Relaxed structures: P4/nmm BaHCl(001) on P42/mnm SnO2(100)

3 cells of BaHCl(001) on 4 of SnO2(100), with [110] along [001]; the film is strained by +3.7% and +2.5% in the plane and −3.5% along its normal. The learned potential PET-MAD placed the film on the substrate, for up to three pairs of terminations. DFT then relaxed up to 6 Å on each side of the interface, with the rest of the substrate held and the rest of the film rigid, and the same atoms of each slab alone.

The interface (18 Ba, 18 Cl, 18 H, 64 O and 32 Sn atoms), relaxed in r2SCAN+rVV10:
150
Lattice="-6.4097 0 0 -3.2048 -9.5039 0 0 0 53.76" pbc="T T F"
O -6.411 -7.779 7.18
O -3.206 -7.779 7.18
O -6.411 -3.027 7.18
O -3.206 -3.027 7.18
Sn -8.013 -7.183 8.215
Sn -4.808 -7.183 8.215
Sn -4.808 -2.431 8.215
Sn -1.603 -2.431 8.215
O -6.41 -6.079 9.074
O -3.205 -6.079 9.074
O -6.41 -1.327 9.074
O -3.205 -1.327 9.074
O -8.013 -8.531 9.732
O -4.809 -8.531 9.732
O -4.809 -3.779 9.732
O -1.604 -3.779 9.732
Sn -6.411 -9.499 10.616
Sn -3.206 -9.499 10.616
Sn -6.411 -4.747 10.616
Sn -3.206 -4.747 10.616
O -8.013 -5.681 11.524
O -4.809 -5.681 11.524
O -4.809 -0.93 11.524
O -1.604 -0.93 11.524
O -6.41 -8.053 12.075
O -3.205 -8.053 12.075
O -6.41 -3.301 12.075
O -3.205 -3.301 12.075
Sn -8.012 -7.128 12.988
Sn -4.807 -7.128 12.988
Sn -4.807 -2.376 12.988
Sn -1.602 -2.376 12.988
O -6.41 -6.204 13.912
O -3.205 -6.204 13.912
O -6.41 -1.452 13.912
O -3.205 -1.452 13.912
O -8.012 -8.58 14.441
O -4.807 -8.58 14.441
O -4.807 -3.828 14.441
O -1.602 -3.828 14.441
Sn -6.41 -4.752 15.364
Sn -3.205 -4.752 15.364
Sn -3.205 0 15.364
Sn 0 0 15.364
O -8.012 -5.676 16.288
O -4.807 -5.676 16.288
O -4.807 -0.923 16.288
O -1.602 -0.923 16.288
O -6.41 -8.052 16.817
O -3.205 -8.052 16.817
O -6.41 -3.3 16.817
O -3.205 -3.3 16.817
Sn -8.012 -7.128 17.74
Sn -4.807 -7.128 17.74
Sn -4.807 -2.376 17.74
Sn -1.602 -2.376 17.74
O -6.41 -6.204 18.664
O -3.205 -6.204 18.664
O -6.41 -1.452 18.664
O -3.205 -1.452 18.664
O -8.012 -8.58 19.193
O -4.807 -8.58 19.193
O -4.807 -3.828 19.193
O -1.602 -3.828 19.193
Sn -6.41 -4.752 20.116
Sn -3.205 -4.752 20.116
Sn -3.205 0 20.116
Sn 0 0 20.116
O -8.011 -5.676 21.016
O -4.808 -5.676 21.017
O -4.812 -0.935 21.038
O -1.598 -0.935 21.038
O -6.41 -8.068 21.592
O -3.206 -8.046 21.561
O -6.41 -3.318 21.595
O -3.205 -3.321 21.598
Sn -8.033 -7.105 22.478
Sn -4.787 -7.104 22.479
Sn -4.813 -2.385 22.502
Sn -1.598 -2.385 22.503
O -6.411 -6.165 23.326
O -3.205 -6.104 23.383
O -6.41 -1.404 23.414
O -3.207 -1.416 23.367
O -8.045 -8.45 24.007
O -4.778 -8.447 24.01
O -4.835 -3.699 24.073
O -1.577 -3.699 24.072
Sn -6.412 -9.498 24.784
Sn -6.41 -4.895 24.857
Sn -6.412 -0.065 24.932
Sn -3.207 -4.725 24.975
O -8.004 -5.551 25.871
O -4.817 -5.563 25.866
O -4.741 -0.601 25.928
O -1.674 -0.614 25.918
Cl -3.221 -3.328 27.249
Cl -6.435 -6.892 28.078
Cl -6.435 -0.318 28.288
Ba -3.237 -6.696 28.684
Ba -6.444 -3.557 28.747
Ba -3.237 -0.392 28.713
H -8.104 -5.054 30.091
H -4.779 -5.053 30.09
H -4.777 -2.083 30.131
H -1.695 -2.082 30.131
H -8.054 -8.264 30.252
H -4.826 -8.265 30.251
Ba -6.441 -6.714 31.546
Ba -6.44 -0.375 31.552
Ba -3.237 -3.555 31.659
Cl -3.236 -6.714 32.536
Cl -6.441 -3.546 32.536
Cl -3.236 -0.378 32.536
Cl -6.44 -6.713 34.739
Cl -3.235 -3.545 34.739
Cl -6.44 -0.377 34.739
Ba -3.238 -6.714 35.681
Ba -6.443 -3.546 35.681
Ba -3.238 -0.378 35.681
H -8.044 -8.297 37.105
H -4.841 -8.296 37.103
H -8.046 -5.128 37.103
H -4.84 -5.129 37.105
H -4.841 -1.96 37.103
H -1.635 -1.961 37.105
Ba -6.443 -6.712 38.528
Ba -3.238 -3.545 38.528
Ba -6.443 -0.376 38.528
Cl -3.236 -6.714 39.47
Cl -6.441 -3.546 39.47
Cl -3.236 -0.378 39.47
Cl -6.44 -6.713 41.673
Cl -3.235 -3.545 41.673
Cl -6.44 -0.377 41.673
Ba -3.246 -6.712 42.608
Ba -6.451 -3.544 42.608
Ba -3.246 -0.376 42.608
H -8.05 -8.299 44.011
H -4.847 -8.296 44.009
H -8.052 -5.128 44.009
H -4.845 -5.131 44.011
H -4.847 -1.96 44.009
H -1.641 -1.963 44.011
Ba -6.445 -6.708 45.428
Ba -3.24 -3.54 45.428
Ba -6.445 -0.372 45.428
Cl -3.239 -6.707 46.393
Cl -6.444 -3.539 46.393
Cl -3.239 -0.372 46.393

The strained slab of P4/nmm BaHCl(001) alone (18 Ba, 18 Cl and 18 H atoms), relaxed in r2SCAN+rVV10:
54
Lattice="-6.4097 0 0 -3.2048 -9.5039 0 0 0 32" pbc="T T F"
Cl -6.447 -6.67 6.716
Cl -3.242 -3.508 6.723
Cl -6.447 -0.338 6.724
Ba -3.244 -6.67 7.681
Ba -6.449 -3.505 7.679
Ba -3.244 -0.334 7.683
H -8.052 -8.256 9.093
H -4.848 -8.259 9.093
H -8.051 -5.094 9.094
H -4.849 -5.091 9.095
H -4.847 -1.925 9.093
H -1.643 -1.923 9.094
Ba -6.448 -6.671 10.494
Ba -3.243 -3.506 10.487
Ba -6.448 -0.339 10.49
Cl -3.243 -6.677 11.427
Cl -6.448 -3.509 11.427
Cl -3.243 -0.341 11.427
Cl -6.446 -6.676 13.63
Cl -3.241 -3.508 13.63
Cl -6.446 -0.34 13.63
Ba -3.245 -6.677 14.572
Ba -6.449 -3.509 14.572
Ba -3.245 -0.341 14.572
H -8.051 -8.26 15.997
H -4.848 -8.259 15.994
H -8.052 -5.091 15.994
H -4.846 -5.092 15.997
H -4.848 -1.923 15.994
H -1.641 -1.924 15.997
Ba -6.449 -6.675 17.419
Ba -3.244 -3.507 17.419
Ba -6.449 -0.339 17.419
Cl -3.243 -6.677 18.361
Cl -6.448 -3.509 18.361
Cl -3.243 -0.341 18.361
Cl -6.446 -6.676 20.564
Cl -3.241 -3.508 20.564
Cl -6.446 -0.34 20.564
Ba -3.253 -6.675 21.499
Ba -6.457 -3.507 21.499
Ba -3.253 -0.339 21.499
H -8.057 -8.262 22.902
H -4.854 -8.258 22.9
H -8.058 -5.09 22.9
H -4.852 -5.094 22.902
H -4.854 -1.922 22.9
H -1.647 -1.926 22.902
Ba -6.452 -6.67 24.319
Ba -3.247 -3.502 24.319
Ba -6.452 -0.335 24.319
Cl -3.245 -6.67 25.284
Cl -6.45 -3.502 25.284
Cl -3.245 -0.334 25.284
